Relaxed surfaces of Mg3PtAu2In3 (P-62m)

Miller indices refer to the conventional cell with roughly a = 7.5 Å, c = 3.7 Å. A slab's termination, or an adsorbate's site, needn't be the most stable one. Unless it was free, the lattice is the bulk crystal's, which may come from another functional.

A (11-21) slab (6 Au, 9 In, 9 Mg and 3 Pt atoms), relaxed in RPBE with the first 9 atoms held:
27
Lattice="8.5727 0 0 -1.971 8.343 0 0 0 20.9754" pbc="T T F"
Pt 1.544 1.951 9.824
In 6.416 8.109 9.943
In 4.23 2.395 10.428
In 1.358 4.667 10.428
Mg 4.437 5.607 10.44
Mg 7.417 2.7 10.843
Mg 0.922 7.839 10.843
Au 5.83 0.145 11.151
Au -1.199 5.707 11.151
In 4.673 5.906 7.033
Pt 6.328 7.997 7.252
In 2.428 0.328 7.58
In -0.239 2.439 7.58
Mg 2.867 3.624 7.98
Mg 5.781 0.499 8.216
Mg -0.844 5.741 8.216
Au 5.823 3.593 8.413
Au 2.158 6.493 8.413
Pt 3.209 4.055 12.498
In 1.514 1.913 12.804
Mg 6.186 7.818 13.044
Mg 4.624 1.607 13.341
Mg 0.501 4.869 13.341
In 5.772 4.63 13.397
In 3.179 6.681 13.397
Au 7.406 2.309 13.581
Au 0.545 7.738 13.581

A (11-21) slab (6 Au, 9 In, 9 Mg and 3 Pt atoms), relaxed in RPBE with the first 14 atoms held:
27
Lattice="8.5727 0 0 -1.971 8.343 0 0 0 20.9754" pbc="T T F"
In 4.673 5.906 5.783
Pt 6.328 7.997 6.002
In 2.428 0.328 6.33
In -0.239 2.439 6.33
Mg 2.867 3.624 6.73
Mg 5.781 0.499 6.966
Mg -0.844 5.741 6.966
Au 5.823 3.593 7.163
Au 2.158 6.493 7.163
Pt 1.544 1.951 8.574
In 6.416 8.109 8.693
In 4.23 2.395 9.178
In 1.358 4.667 9.178
Mg 4.437 5.607 9.19
Mg 7.455 2.736 9.478
Mg 0.949 7.885 9.478
Au 5.814 0.123 9.88
Au -1.217 5.686 9.88
Pt 3.203 4.048 11.244
In 1.505 1.903 11.542
Mg 6.179 7.809 11.782
Mg 4.618 1.601 12.079
In 5.769 4.623 12.132
Mg 0.496 4.863 12.079
In 3.172 6.677 12.132
Au 7.395 2.305 12.258
Au 0.543 7.727 12.258

A (11-21) slab with H added as an adsorbate (6 Au, 1 H, 9 In, 9 Mg and 3 Pt atoms), relaxed in RPBE with the first 13 atoms held:
28
Lattice="8.5727 0 0 -1.971 8.343 0 0 0 20.9754" pbc="T T F"
Au 7.406 2.309 6.145
Au 0.545 7.738 6.145
In 5.772 4.63 6.328
In 3.179 6.681 6.328
Mg 4.624 1.607 6.384
Mg 0.501 4.869 6.384
Mg 6.186 7.818 6.681
In 1.514 1.913 6.921
Pt 3.209 4.055 7.227
Au 5.83 0.145 8.574
Au -1.199 5.707 8.574
Mg 7.417 2.7 8.882
Mg 0.922 7.839 8.882
Mg 4.464 5.64 9.219
In 4.191 2.384 9.285
In 1.357 4.63 9.285
In 6.434 8.13 9.768
Pt 1.528 1.935 9.93
Au 5.813 3.637 11.259
Au 2.195 6.496 11.262
Mg 5.833 0.486 11.478
Mg -0.874 5.793 11.482
Mg 2.892 3.659 11.728
In 2.454 0.303 12.128
In -0.274 2.465 12.123
Pt 6.367 8.058 12.581
In 4.701 5.948 12.725
H 6.419 8.15 14.186

A (11-21) slab with H added as an adsorbate (6 Au, 1 H, 9 In, 9 Mg and 3 Pt atoms), relaxed in RPBE with the first 14 atoms held:
28
Lattice="8.5727 0 0 -1.971 8.343 0 0 0 20.9754" pbc="T T F"
In 4.673 5.906 5.783
Pt 6.328 7.997 6.002
In 2.428 0.328 6.33
In -0.239 2.439 6.33
Mg 2.867 3.624 6.73
Mg 5.781 0.499 6.966
Mg -0.844 5.741 6.966
Au 5.823 3.593 7.163
Au 2.158 6.493 7.163
Pt 1.544 1.951 8.574
In 6.416 8.109 8.693
In 4.23 2.395 9.178
In 1.358 4.667 9.178
Mg 4.437 5.607 9.19
Mg 7.447 2.746 9.473
Mg 0.97 7.865 9.465
Au 5.804 0.105 9.883
Au -1.237 5.661 9.894
In 1.415 1.726 11.422
Pt 3.104 3.923 11.369
Mg 6.122 7.692 11.79
Mg 4.555 1.506 12.08
In 5.741 4.496 12.114
Mg 0.429 4.761 12.09
In 3.111 6.644 12.116
Au 7.358 2.205 12.235
Au 0.492 7.619 12.245
H 2.493 3.846 12.878

A (11-21) slab with CH3 added as an adsorbate (6 Au, 1 C, 3 H, 9 In, 9 Mg and 3 Pt atoms), relaxed in RPBE with the first 13 atoms held:
31
Lattice="8.5727 0 0 -1.971 8.343 0 0 0 20.9754" pbc="T T F"
Au 7.406 2.309 6.145
Au 0.545 7.738 6.145
In 5.772 4.63 6.328
In 3.179 6.681 6.328
Mg 4.624 1.607 6.384
Mg 0.501 4.869 6.384
Mg 6.186 7.818 6.681
In 1.514 1.913 6.921
Pt 3.209 4.055 7.227
Au 5.83 0.145 8.574
Au -1.199 5.707 8.574
Mg 7.417 2.7 8.882
Mg 0.922 7.839 8.882
Mg 4.47 5.649 9.204
In 4.21 2.389 9.277
In 1.357 4.645 9.277
In 6.431 8.128 9.834
Pt 1.537 1.941 9.891
Au 5.835 3.644 11.249
Au 2.209 6.516 11.246
Mg 5.858 0.512 11.481
Mg -0.847 5.817 11.48
Mg 2.9 3.664 11.699
In 2.478 0.335 12.073
In -0.241 2.485 12.075
In 4.721 5.963 12.615
Pt 6.407 8.09 12.7
C 6.516 8.21 14.823
H 0.57 0.687 15.145
H 7.48 0.037 15.229
H -1.663 7.264 15.221

A (11-21) slab with CH3 added as an adsorbate (6 Au, 1 C, 3 H, 9 In, 9 Mg and 3 Pt atoms), relaxed in RPBE with the first 14 atoms held:
31
Lattice="8.5727 0 0 -1.971 8.343 0 0 0 20.9754" pbc="T T F"
In 4.673 5.906 5.783
Pt 6.328 7.997 6.002
In 2.428 0.328 6.33
In -0.239 2.439 6.33
Mg 2.867 3.624 6.73
Mg 5.781 0.499 6.966
Mg -0.844 5.741 6.966
Au 5.823 3.593 7.163
Au 2.158 6.493 7.163
Pt 1.544 1.951 8.574
In 6.416 8.109 8.693
In 4.23 2.395 9.178
In 1.358 4.667 9.178
Mg 4.437 5.607 9.19
Mg 7.473 2.738 9.454
Mg 0.913 7.89 9.61
Au 5.809 0.112 9.847
Au -1.221 5.658 9.908
Pt 3.126 4.006 11.23
In 1.522 1.776 11.543
Mg 6.161 7.728 11.746
In 3.202 6.646 12.049
Mg 4.545 1.482 12.067
In 5.704 4.486 12.055
Au 7.386 2.214 12.201
Mg 0.489 4.783 12.152
Au 0.465 7.601 12.462
C 0.209 6.082 14.187
H 0.868 5.21 14.38
H -0.829 5.786 14.387
H 0.512 6.811 14.951

A (11-21) slab with CH3 added as an adsorbate (6 Au, 1 C, 3 H, 9 In, 9 Mg and 3 Pt atoms), relaxed in RPBE with the first 14 atoms held:
31
Lattice="8.5727 0 0 -1.971 8.343 0 0 0 20.9754" pbc="T T F"
In 4.673 5.906 5.783
Pt 6.328 7.997 6.002
In 2.428 0.328 6.33
In -0.239 2.439 6.33
Mg 2.867 3.624 6.73
Mg 5.781 0.499 6.966
Mg -0.844 5.741 6.966
Au 5.823 3.593 7.163
Au 2.158 6.493 7.163
Pt 1.544 1.951 8.574
In 6.416 8.109 8.693
In 4.23 2.395 9.178
In 1.358 4.667 9.178
Mg 4.437 5.607 9.19
Mg 7.434 2.742 9.439
Mg 1.012 7.885 9.456
Au -1.235 5.655 9.842
Au 5.85 0.102 10.114
Pt 3.156 4.08 11.248
In 1.444 1.913 11.499
Mg 6.227 7.709 11.712
In 5.769 4.489 12.046
Mg 4.47 1.617 12.102
Mg 0.435 4.854 12.057
Au 7.304 2.137 12.165
Au 0.491 7.725 12.184
In 3.087 6.602 12.407
C 3.73 6.929 14.547
H 4.817 6.828 14.658
H 3.419 7.926 14.885
H 3.231 6.161 15.153

A (11-21) slab (6 Au, 9 In, 9 Mg and 3 Pt atoms), relaxed in RPBE with the first 13 atoms held:
27
Lattice="8.5727 0 0 -1.971 8.343 0 0 0 20.9754" pbc="T T F"
Au 7.406 2.309 6.145
Au 0.545 7.738 6.145
In 5.772 4.63 6.328
In 3.179 6.681 6.328
Mg 4.624 1.607 6.384
Mg 0.501 4.869 6.384
Mg 6.186 7.818 6.681
In 1.514 1.913 6.921
Pt 3.209 4.055 7.227
Au 5.83 0.145 8.574
Au -1.199 5.707 8.574
Mg 7.417 2.7 8.882
Mg 0.922 7.839 8.882
Mg 4.457 5.633 9.243
In 4.184 2.382 9.283
In 1.357 4.62 9.283
In 6.441 8.14 9.751
Pt 1.525 1.927 9.89
Au 5.823 3.58 11.259
Au 2.146 6.491 11.259
Mg 5.796 0.471 11.477
Mg -0.874 5.748 11.476
Mg 2.851 3.603 11.762
In 2.402 0.298 12.152
In -0.262 2.406 12.153
Pt 6.305 7.968 12.469
In 4.658 5.886 12.72
